Relaxed structures: amorphous Ge48As5Te47

A learned potential made each cell by melting and quenching, and DFT then relaxed it at 0 K.

A cell of the glass, with its volume free (As4Ge47Te46), relaxed in r2SCAN+rVV10:
97
Lattice="14.254 0 0 0 14.254 0 0 0 14.254" pbc="T T T"
Te 1.119 3.764 0.691
Te 6.438 1.546 0.825
Ge 4.305 9.94 0.902
Te 6.827 5.955 1.014
Ge 11.947 10.589 1.017
Ge 7.852 11.725 1.323
Ge 3.466 4.785 1.404
Te 9.491 9.489 1.524
Ge 11.837 4.317 1.607
Te 10.616 1.914 1.734
Te 0.686 0.279 1.84
Ge 1.308 11.985 1.917
Ge 14.187 5.867 2.022
Te 3.903 12.315 1.978
Te 2.409 7.152 2.259
As 13.03 8.792 2.499
Ge 8.17 2.429 2.648
Te 11.287 12.533 2.941
Te 5.513 8.695 3.001
Te 10.211 5.733 3.231
Ge 7.652 4.843 3.445
Ge 0.117 10.47 3.633
Ge 1.293 2.79 3.723
Te 3.911 3.687 3.863
Ge 13.316 14.043 3.954
Te 8.074 0.159 4.063
Ge 9.046 8.636 4.081
Te 12.01 2.096 4.468
Ge 11.574 9.149 4.498
Ge 2.846 6.148 4.748
Te 0.323 5.101 4.872
Ge 5.509 10.475 4.937
As 12.486 11.429 5.093
Te 8.121 11.031 5.189
Te 1.842 9.326 5.313
Te 1.702 12.94 5.448
Te 5.513 0.704 5.62
Ge 5.371 6.467 5.737
Ge 1.421 1.302 5.831
Ge 4.259 12.56 5.799
Ge 10.744 4.889 5.894
Te 8.483 3.347 6.22
Ge 9.475 0.801 6.419
Te 12.823 7.759 6.584
Te 8.983 6.958 6.813
Te 13.317 1.22 7.026
Te 5.083 8.866 7.031
Ge 14.084 10.141 7.059
Te 3.317 2.126 7.435
Ge 7.26 0.221 7.697
Ge 7.677 9.808 7.692
Te 10.604 10.854 8.01
Te 5.354 5.16 8.117
Ge 14.246 3.699 8.164
Ge 10.835 8.199 8.289
Ge 6.853 12.11 8.415
Te 4.216 12.185 8.388
Ge 8.026 4.929 8.539
Te 11.718 4.423 8.953
As 6.27 1.535 9.544
Te 1.187 6.182 9.589
Te 10.516 0.275 9.654
Ge 3.88 0.541 9.662
Te 0.101 9.927 9.924
Te 0.736 13.75 10.046
Ge 4.282 7.376 10.133
Ge 0.621 2.184 10.189
Te 7 8.066 10.348
Ge 11.947 11.048 10.323
Ge 10.984 2.622 10.717
Ge 10.912 7.244 10.651
Ge 13.481 7.476 10.738
As 7.773 12.091 10.68
Ge 12.416 13.387 11.066
Te 3.53 10.047 11.168
Te 2.943 2.717 11.379
Ge 6.174 10.341 11.402
Ge 6.791 14.249 11.374
Te 7.327 4.384 11.627
Te 10.69 9.566 12.004
Te 13.159 2.497 12.248
Ge 1.411 5.316 12.41
Ge 9.383 3.058 12.564
Te 4.664 13.376 12.564
Te 3.91 6.492 12.792
Ge 0.981 13.895 12.867
Ge 8.354 6.599 12.961
Ge 8.217 0.858 13.254
Te 13.96 7.341 13.354
Ge 12.782 0.076 13.476
Te 10.795 5.144 13.459
Ge 2.5 8.908 13.486
Ge 3.063 1.056 13.591
Te 0.709 11.313 13.646
Ge 5.303 4.179 13.879
Te 6.65 9.853 13.905
Te 9.579 12.954 13.888

A cell of the glass, with its volume free (As6Ge48Te47), relaxed in r2SCAN+rVV10:
101
Lattice="14.4571 0 0 0 14.4571 0 0 0 14.4571" pbc="T T T"
Ge 8.215 10.219 0.289
Te 14.286 7.212 0.369
Ge 5.185 5.147 0.528
Ge 12.65 0.832 0.598
Ge 6.147 8.943 0.757
Ge 3.83 9.863 0.925
Te 11.289 12.965 0.85
As 10.27 9.024 0.951
Ge 0.996 1.348 1.168
Ge 9.044 6.799 1.472
Te 14.31 3.799 1.732
Te 0.201 10.524 1.669
Ge 7.521 1.319 1.753
Te 7.058 4.066 1.903
Ge 1.738 12.688 1.928
Te 3.487 6.476 2.066
Te 7.769 11.995 2.189
Te 3.418 2.066 2.608
Te 11.39 2.084 2.74
Ge 9.731 14.43 2.664
Ge 3.67 11.415 2.891
Ge 10.888 10.082 3.045
Ge 12.593 12.033 3.023
Te 7.129 8.064 3.128
As 0.261 14.304 3.158
Te 10.789 5.868 3.399
Ge 1.975 4.313 3.455
Ge 5.64 12.549 3.898
Ge 8.503 10.268 4.105
Te 6.286 0.573 4.181
Te 14.448 7.599 4.159
Ge 11.877 8.122 4.197
Ge 2.016 0.873 4.5
Te 3.166 9.568 4.728
Ge 5.614 5.479 4.865
Te 10.429 13.154 5.042
Ge 12.843 0.856 5.271
Te 7.854 3.937 5.412
Ge 8.9 6.37 5.367
Te 0.535 2.74 5.585
Te 14.136 11.063 5.665
As 6.859 11.429 5.749
Te 4.378 3.418 6.186
Te 3.303 13.722 6.202
Ge 5.257 9.636 6.282
Ge 8.968 0.317 6.701
As 13.076 5.084 6.713
Ge 0.058 7.064 6.706
Te 11.101 8.697 6.731
Te 10.893 2.358 6.868
Te 6.23 7.275 7.047
Ge 10.753 5.956 7.089
Te 2.538 6.804 7.206
Ge 1.126 12.635 7.209
Ge 13.629 9.251 7.569
Ge 11.916 12.247 7.559
Ge 6.368 4.162 7.905
Ge 2.424 4.202 8.029
Te 13.698 14.312 7.977
Ge 8.213 11.292 8.22
Ge 4.386 10.37 8.538
Te 6.52 1.467 8.687
Te 13.912 4.312 9.054
Te 1.935 11.035 9.116
Te 9.801 13.41 9.073
Ge 10.357 2.651 9.482
Te 9.949 5.306 9.573
Te 2.284 0.94 9.652
Te 12.792 10.6 9.661
Te 6.025 12.141 9.69
Te 8.665 9.135 9.896
Te 4.337 4.735 10.025
Te 4.53 8.376 10.213
Ge 4.527 2.177 10.386
Ge 12.575 6.346 10.423
Ge 8.46 1.277 10.7
Te 0.644 7.736 10.893
Ge 12.394 2.521 11.057
Ge 10.432 10.65 11.287
Ge 6.555 10.062 11.5
Te 0.604 2.022 11.62
Te 7.586 3.606 12.164
Ge 12.583 4.652 12.302
Te 11.066 8.226 12.4
Ge 2.653 9.295 12.365
As 2.372 5.214 12.629
Ge 5.351 2.309 12.729
Te 11.016 0.954 12.788
Ge 13.578 8.76 12.756
Te 8.427 11.93 12.824
Te 0.101 13.029 12.77
Te 4.11 11.544 13.314
Te 6.223 7.044 13.413
Ge 0.578 10.617 13.462
Ge 0.188 4.806 13.719
As 3.62 3.535 14.032
Te 10.693 4.966 14.059
Ge 2.534 7.319 14.111
Ge 2.341 13.765 14.08
Te 6.063 0.261 14.16
Ge 9.274 2.668 14.193

A cell of the glass, with its volume free (As4Ge47Te46), relaxed in r2SCAN+rVV10:
97
Lattice="14.2348 0 0 0 14.2348 0 0 0 14.2348" pbc="T T T"
Ge 8.708 2.257 0.318
As 3.085 8.243 0.329
Te 9.851 11.877 0.308
Te 6.088 1.373 0.425
Te 12.197 1.877 0.705
Ge 2.31 5.969 0.677
Ge 7.114 12.167 0.663
Ge 13.404 11.86 1.106
As 2.108 2.024 1.39
Te 12.454 6.195 1.472
Te 5.35 7.529 1.511
Te 3.708 12.479 1.564
Ge 5.489 3.765 1.671
Ge 6.722 9.855 1.819
Te 8.074 4.834 1.917
As 8.82 8.546 2.053
Ge 1.602 9.143 2.203
Ge 10.067 10.577 2.539
Te 9.091 0.732 2.633
Ge 11.422 3.813 2.591
Ge 1.253 12.35 2.627
Ge 6.371 14.219 2.749
Ge 0.969 0.503 3.148
Te 2.402 5.336 3.208
Ge 0.266 7.097 3.163
Te 12.475 9.881 3.167
Te 12.656 0.168 3.787
Ge 8.124 2.931 3.857
Te 5.51 2.512 4.125
Ge 4.309 7.883 4.075
Te 5.671 10.456 4.216
Ge 8.626 7.9 4.389
Te 13.442 3.802 4.482
Te 9.356 12.011 4.685
Te 10.48 6.105 5.016
Te 1.257 11.147 5.018
Te 6.468 6.484 5.079
Ge 13.175 6.356 5.264
Ge 12.66 11.586 5.345
Ge 7.956 9.986 5.52
Te 1.822 1.12 5.64
Ge 9.444 2.821 6.042
Ge 13.411 0.888 6.274
Ge 2.072 7.639 6.579
Te 7.905 0.629 6.721
Ge 12.137 3.031 6.809
Te 3.357 5.255 6.827
Te 11.916 9.351 6.879
Ge 1.919 12.949 7.058
Te 4.021 9.368 7.317
Ge 10.413 13.772 7.347
Ge 5.864 7.399 7.646
Te 8.023 4.359 7.72
Ge 13.554 6.191 7.819
Te 7.705 9.413 7.98
Te 13.697 13.306 8.149
Te 0.271 3.722 8.322
Ge 14.069 9.894 8.503
Te 4.534 2.12 8.724
Te 5.412 12.739 8.726
As 0.942 7.653 8.827
Ge 7.242 2.09 8.927
Te 11.159 6.012 8.914
Te 11.093 1.592 9.228
Ge 10.571 9.797 9.216
Ge 3.992 4.641 9.333
Te 9.487 12.364 9.443
Ge 2.937 13.492 9.594
Ge 4.835 10.186 9.88
Ge 6.169 5.757 10.024
Ge 12.732 3.571 10.393
Te 2.252 10.896 10.441
Ge 8.971 2.802 10.802
Te 12.66 10.313 10.946
Ge 11.348 13.719 11.021
Ge 2.041 4.368 11.117
Ge 6.413 13.78 11.096
Te 8.929 8.13 11.158
Ge 11.697 6.688 11.452
Te 0.582 2.102 11.587
Te 4.959 7.569 11.619
Te 0.217 6.378 11.734
Te 3.933 0.812 11.826
Te 6.81 4.007 12.151
Te 9.127 0.534 12.339
Te 6.129 11.414 12.506
Ge 11.148 8.828 12.699
Te 10.651 4.672 12.819
Ge 7.02 8.687 12.975
Te 0.502 13.167 13.13
Ge 2.271 11.053 13.195
Ge 8.292 5.956 13.327
Te 3.554 4.222 13.435
Ge 2.685 0.079 14.12
Ge 0.105 5.288 14.129
Ge 0.216 2.803 14.158
Te 0.126 9.514 14.189

A cell of the glass, with its volume free (As6Ge48Te47), relaxed in r2SCAN+rVV10:
101
Lattice="14.4827 0 0 0 14.4827 0 0 0 14.4827" pbc="T T T"
Ge 6.439 4.477 0.057
Ge 12.719 8.693 0.239
Te 7.381 12.575 0.228
Ge 5.865 10.429 0.259
Ge 9.753 2.627 0.668
Ge 14.316 3.62 0.71
Te 10.024 8.874 0.81
Ge 2.76 8.773 0.883
Ge 2.206 12.214 0.932
Te 4.061 14.174 0.963
Te 0.503 1.19 1.472
Te 4.274 3.458 1.591
Ge 1.105 5.651 1.603
Ge 10.366 12.792 1.8
Ge 6.621 1.963 2.027
Te 4.727 7.356 1.951
Te 13.112 6.658 2.163
Te 12.233 3.932 2.317
Te 7.907 4.372 2.358
As 6.395 9.395 2.425
Te 9.547 0.674 2.653
Te 12.954 12.883 2.719
Te 1.145 9.376 2.913
Ge 12.495 1.077 2.995
Ge 9.163 10.864 2.988
Ge 3.096 1.095 3.187
Te 4.942 11.187 3.717
Ge 2.203 5.808 4.223
Te 11.422 9.871 4.212
Ge 3.227 9.371 4.5
Te 5.574 0.689 4.742
As 4.33 7.182 4.835
Te 1.885 13.621 4.91
Te 10.881 5.915 5.014
Te 7.806 8.347 5.22
Ge 11.663 12.512 5.2
Te 8.92 12.753 5.378
Ge 6.094 3.312 5.456
Te 2.579 3.39 5.482
Te 12.336 0.915 5.743
Ge 14.337 8.943 5.871
Ge 12.966 4.435 6.038
Te 8.641 2.495 6.086
Te 0.531 6.37 6.254
Ge 10.336 8.507 6.351
As 7.028 6.269 6.533
Ge 3.653 0.425 6.603
Ge 0.436 0.798 6.64
Ge 9.149 4.938 6.7
Te 2.227 9.915 6.895
Ge 9.04 10.753 7.184
Ge 4.059 7.952 7.339
Ge 12.489 11.673 7.528
Te 4.772 12.44 7.629
Ge 9.976 0.072 7.926
Ge 2.92 3.936 8.048
Te 5.396 3.001 8.236
Te 13.016 9.185 8.237
Te 0.028 13.14 8.402
Ge 6.941 11.25 8.534
Te 12.622 5.06 8.688
Ge 7.263 6.918 8.895
Ge 10.088 5.185 8.956
Ge 3.141 6.254 8.954
As 9.605 7.6 9.218
Te 10.481 12.106 9.231
As 1.172 2.696 9.28
Te 5.622 9.024 9.342
Te 7.638 0.378 9.396
Te 11.729 1.53 9.571
Ge 3.168 12.721 9.86
Ge 6.651 4.703 9.981
Ge 2.653 0.863 10.218
Te 0.981 6.783 10.21
Ge 7.285 12.574 10.649
Ge 12.945 13.799 10.591
Ge 8.963 3.851 10.794
Ge 12.997 10.476 11.121
Ge 1.202 4.285 11.222
Te 4.646 5.928 11.192
Ge 9.588 1.346 11.341
Te 1.199 10.409 11.469
Ge 9.988 7.65 11.636
Te 4.445 2.03 11.841
Te 4.986 12.765 11.826
Te 0.623 0.411 12.008
Te 12.578 7.827 12.087
Ge 8.884 12.025 12.607
Te 13.478 3.964 12.652
Ge 3.188 4.249 12.779
Te 9.357 5.398 12.868
Te 6.641 8.693 12.989
Ge 9.063 9.53 12.956
Ge 1.031 12.498 13.119
Te 11.641 1.013 13.54
Te 12.996 11.588 13.712
Te 7.391 1.929 13.82
Te 1.487 7.121 13.853
Ge 10.824 13.1 13.853
As 3.564 10.601 13.952
Ge 2.835 1.85 14.277

A cell of the glass, with its volume free (As4Ge48Te47), relaxed in r2SCAN+rVV10:
99
Lattice="14.3408 0 0 0 14.3408 0 0 0 14.3408" pbc="T T T"
Ge 13.594 0.469 0.519
Ge 11.453 7.765 0.473
Te 4.976 0.822 0.615
Ge 0.387 10.464 0.593
Te 5.497 6.994 0.998
Ge 4.332 11.814 1.143
Te 11.78 11.973 1.164
Te 9.165 1.369 1.364
Te 2.817 9.608 1.54
Ge 6.562 2.765 1.733
Te 8.528 9.293 1.774
Te 13.706 8.096 1.905
Te 12.124 3.598 2.22
Ge 3.17 6.178 2.208
Te 1.039 1.555 2.345
Ge 10.655 5.909 2.273
Ge 6.298 10.785 2.416
Ge 0.443 4.203 2.47
Te 8.445 4.681 3.112
Te 4.151 3.8 3.171
Ge 10.256 11.014 3.22
Te 7.775 12.766 3.242
Ge 6.361 0.709 3.47
Ge 6.949 6.889 3.52
Ge 12.122 9.331 3.661
Ge 2.759 10.7 4.19
Te 11.233 14.233 4.193
Te 0.165 12.434 4.306
Te 5.321 9.307 4.482
Ge 10.037 2.301 4.599
Te 4.071 14.12 4.601
Te 11.289 6.992 4.722
Ge 5.574 5.23 4.918
Te 0.342 4.495 5.141
Te 1.406 8.524 5.111
Ge 8.716 7.583 5.431
Ge 13.7 10.11 5.418
Te 7.749 1.276 5.885
Ge 1.375 2.327 6.063
Te 9.073 10.207 6.169
Ge 0.437 14.329 6.173
Ge 3.845 1.883 6.276
Ge 5.994 3.236 6.353
Ge 12.356 0.286 6.508
Ge 6.441 10.705 6.501
Te 4.096 6.371 6.763
Ge 9.191 12.974 6.787
Te 11.538 2.755 6.951
Ge 5.218 13.21 6.977
Te 8.625 5.764 7.283
Te 3.092 11.455 7.35
Te 13.374 7.056 7.598
As 12.671 9.602 7.663
Ge 1.607 8.02 8.136
Te 11.446 12.939 8.243
Ge 1.891 13.775 8.154
As 3.98 0.683 8.432
As 6.198 9.278 8.533
Te 0.618 2.541 8.593
Ge 9.212 2.574 8.552
Ge 6.24 6.432 8.588
Te 6.194 3.556 8.918
As 0.36 10.142 8.936
Ge 2.88 4.061 9.118
Te 7.56 12.957 9.083
Ge 3.849 9.717 9.394
Ge 8.309 10.278 9.667
Ge 9.075 0.533 10.19
Te 0.42 13.708 10.334
Te 1.566 6.185 10.424
Te 10.539 3.97 10.46
Ge 12.555 6.763 10.505
Ge 8.552 5.836 10.669
Te 10.158 7.988 10.776
Ge 13.621 9.113 10.883
Te 4.212 6.92 11.005
Te 4.084 12.147 10.961
Te 3.494 2.661 11.418
Te 12.244 11.259 11.496
Te 6.97 1.493 11.551
Ge 1.609 12.014 11.96
Te 7.167 9.902 12.288
Te 10.568 14.221 12.276
Ge 4.422 4.798 12.646
Te 1.361 9.312 12.569
Te 13.894 2.314 12.759
Ge 9.604 2.796 12.962
Ge 5.461 11.776 13.16
Te 12.967 6.142 13.309
Ge 6.643 13.977 13.344
Te 8.687 5.519 13.491
Ge 11.284 10.137 13.64
Ge 11.892 3.754 13.847
Ge 2.076 2.321 13.944
Ge 8.98 10.931 14.004
Te 2.29 5.191 14.17
Te 1.581 13.353 14.241
Ge 8.895 13.515 14.237
Ge 6.323 4.699 14.291

A cell of the glass, with its volume free (As6Ge48Te47), relaxed in r2SCAN+rVV10:
101
Lattice="14.514 0 0 0 14.514 0 0 0 14.514" pbc="T T T"
Ge 1.929 5.183 0.072
Te 11.422 7.582 0.29
Te 5.793 6.25 0.543
Ge 0.921 8.811 0.679
Ge 7.023 0.899 0.896
As 1.521 13.242 1.084
Te 5.907 13.047 1.18
Te 3.578 10.574 1.274
Te 1.495 2.715 1.407
As 12.558 5.751 1.78
Ge 13.237 10.332 1.897
Te 10.494 11.294 1.912
Te 12.421 0.861 2.121
Ge 3.792 5.706 2.147
Te 0.618 6.511 2.216
Ge 10.025 13.913 2.663
Ge 3.827 3.127 2.85
Ge 0.052 13.992 2.922
Te 6.416 9.188 3.023
Te 9.14 6.346 3.148
Te 7.318 2.173 3.232
Te 3.898 0.294 3.743
Ge 4.414 7.531 3.848
Ge 3.159 11.361 3.849
Ge 11.64 6.573 3.934
Te 14.2 11.692 4.023
As 7.575 12.651 4.029
Ge 9.995 10.276 4.336
Ge 0.127 3.53 4.44
Te 10.664 3.037 4.482
Ge 8.383 8.414 4.562
Ge 5.644 11.165 4.64
Ge 6.367 0.175 4.671
Te 2.543 8.998 4.945
Te 12.129 8.912 5.004
Te 2.675 4.112 5.091
Te 0.3 0.88 5.213
Te 11.201 13.729 5.187
Ge 8.361 4.441 5.376
Te 5.71 6.174 5.689
Ge 11.786 4.972 5.81
Ge 9.168 12.105 5.951
Ge 2.85 1.159 6.22
Ge 10.573 1.483 6.695
As 13.875 4.245 6.807
Ge 7.534 7.789 6.857
Te 2.955 12.884 6.972
As 6.494 0.433 7.131
Te 6.022 10.098 7.056
Te 9.813 5.741 7.348
Ge 14.109 7.538 7.323
Ge 7.664 2.652 7.439
As 13 2.142 7.725
Ge 8.758 13.977 7.887
Te 2.197 6.919 8.013
Te 14.207 10.212 7.969
Ge 9.172 10.134 8.227
Te 5.544 4.071 8.315
Ge 0.578 13.401 8.444
Ge 4.801 13.771 8.621
Ge 3.499 9.21 8.752
Ge 11.662 10.938 8.956
Te 1.358 1.437 9.13
Te 11.895 13.55 9.138
Ge 1.943 4.475 9.33
Ge 7.293 6.255 9.435
Te 8.805 1.701 9.702
Te 12.745 6.966 9.685
Ge 5.62 11.648 9.753
Te 8.269 12.214 9.878
Te 12.143 3.153 10.042
Ge 3.693 0.857 10.181
Ge 1.259 9.812 10.207
Te 9.176 8.247 10.334
Ge 14.171 4.826 10.439
Te 4.964 7.525 10.409
Ge 5.077 2.849 10.544
Ge 6.808 9.412 10.901
Te 1.163 12.404 10.935
Ge 13.77 8.76 11.373
Te 11.797 10.466 11.623
Ge 13.018 13.06 11.622
Ge 7.271 2.689 11.73
Te 3.271 4.355 11.709
Te 8.092 5.156 11.817
Te 4.77 12.46 12.311
Te 14.201 1.334 12.465
Ge 3.784 0.464 12.672
Te 13.955 5.024 13.14
Te 2.543 8.044 13.057
Te 10.306 13.873 13.202
Ge 7.216 12.324 13.449
Ge 8.677 1.451 13.579
Ge 13.766 7.656 13.58
Te 7.124 9.563 13.628
Ge 12.056 1.129 14.032
Ge 1.693 0.718 14.115
Te 10.528 3.256 14.092
Te 5.117 2.296 14.177
Ge 4.734 8.585 14.45
Te 13.954 12.149 14.484
